Relaxed structures: Al0.5Ga0.5P/Al0.5Ga0.5P0.9375Sb0.0625 on GaP(001)

Each layer is strained to the substrate's lattice, and an alloy is one quasirandom cell.

Bulk Al0.5Ga0.5P0.9375Sb0.0625, strained in its (001) plane (8 Al, 8 Ga, 15 P and 1 Sb atoms), relaxed in r2SCAN+rVV10:
32
Lattice="7.6863 0 0 0 7.6863 0 0 0 11.0891" pbc="T T T"
Al 3.84 0.003 0.686
Ga 3.839 3.844 0.681
Al 0.002 0.139 0.814
Al 0.001 3.704 0.812
P 1.951 0.02 2.12
P 5.735 0.02 2.117
P 1.952 3.823 2.118
P 5.733 3.824 2.115
Al 1.944 1.923 3.504
Al 5.743 1.924 3.501
Ga 1.925 5.761 3.476
Al 5.764 5.763 3.472
P 0 1.923 4.856
P 3.844 1.921 4.856
P 0.001 5.765 4.853
P 3.844 5.765 4.854
Al 0 -0.001 6.236
Ga 3.84 0.018 6.209
Ga 0.002 3.847 6.237
Ga 3.841 3.824 6.205
P 1.942 0.022 7.589
P 5.742 0.022 7.587
P 1.944 3.82 7.586
P 5.741 3.819 7.584
Ga 2.045 5.762 8.893
Ga 5.643 5.761 8.892
Ga 1.933 1.924 9.006
Al 5.756 1.922 9.006
P 0 1.921 10.386
P 3.843 1.923 10.394
Sb 0.001 5.764 10.395
P 3.844 5.767 10.383

A superlattice of the two layers (26 Al, 22 Ga, 47 P and 1 Sb atoms), relaxed in r2SCAN:
96
Lattice="7.6863 0 0 0 7.6863 0 0 0 33.0334" pbc="T T T"
Ga 0 3.848 0.668
Ga 3.843 3.861 0.692
Al 0.002 7.685 0.665
Ga 3.844 7.669 0.692
P 1.916 3.849 2.05
P 5.77 3.849 2.049
P 1.916 7.681 2.05
P 5.772 7.68 2.048
Al 1.922 1.923 3.413
Al 5.765 1.922 3.415
Al 1.918 5.764 3.422
Ga 5.769 5.763 3.422
P 0 1.922 4.787
P 3.844 1.922 4.785
P 0 5.766 4.797
P 3.844 5.766 4.787
Al -0.001 0.001 6.164
Al 3.845 0.001 6.161
Al 0.001 3.843 6.16
Ga 3.847 3.846 6.159
P 1.923 0.001 7.531
P 5.764 0.001 7.531
P 1.924 3.842 7.528
P 5.765 3.843 7.529
Al 1.923 1.923 8.901
Ga 5.761 1.924 8.901
Ga 1.924 5.761 8.899
Ga 5.763 5.762 8.898
P 3.844 1.923 10.27
P 7.685 1.923 10.266
P -0.001 5.765 10.265
P 3.844 5.764 10.266
Al 7.685 0.001 11.635
Ga 3.846 3.846 11.635
Ga 7.684 3.846 11.634
Ga 3.847 7.685 11.634
P 1.923 0.001 13.002
P 5.765 0.001 13.007
P 1.923 3.842 13.002
P 5.764 3.842 13.006
Al 1.924 1.923 14.374
Al 5.762 1.922 14.38
Al 1.923 5.764 14.368
Ga 5.761 5.762 14.374
P 0.002 1.922 15.747
P 0.001 5.765 15.737
P 3.84 5.767 15.747
P 3.841 1.922 15.754
Ga 3.842 3.849 17.123
Al 7.684 3.85 17.112
Al 3.844 7.683 17.127
Al 7.685 7.68 17.115
P 1.914 3.849 18.49
P 5.769 3.849 18.491
P 1.915 7.679 18.492
P 5.77 7.679 18.494
Al 1.907 1.922 19.852
Al 5.778 1.923 19.853
Ga 1.921 5.761 19.878
Al 5.766 5.762 19.874
P 0 1.922 21.248
P 3.842 1.921 21.183
P 3.842 5.764 21.246
P -0.001 5.764 21.256
Al -0.001 0.001 22.628
Ga 3.839 0.032 22.579
Ga 0.001 3.843 22.631
Ga 3.84 3.809 22.577
P 1.946 0.026 23.974
P 5.737 0.026 23.971
P 1.948 3.815 23.972
P 5.736 3.813 23.97
Ga 2.045 5.762 25.279
Ga 5.642 5.761 25.278
Ga 1.933 1.922 25.397
Al 5.755 1.921 25.397
P 3.843 1.921 26.784
P 7.685 1.921 26.779
Sb 0.001 5.764 26.789
P 3.843 5.767 26.773
Al 3.84 0.004 28.166
Ga 3.839 3.842 28.158
Al 0.002 0.142 28.3
Al 0.001 3.7 28.298
P 1.956 0.026 29.606
P 5.73 0.026 29.601
P 1.957 3.816 29.603
P 5.729 3.817 29.598
Al 5.763 5.762 30.944
Al 1.96 1.923 31.003
Al 5.728 1.924 30.998
Ga 1.926 5.761 30.953
P 7.685 1.924 32.327
P 3.847 5.765 32.329
P 7.685 5.765 32.318
P 3.846 1.922 32.396
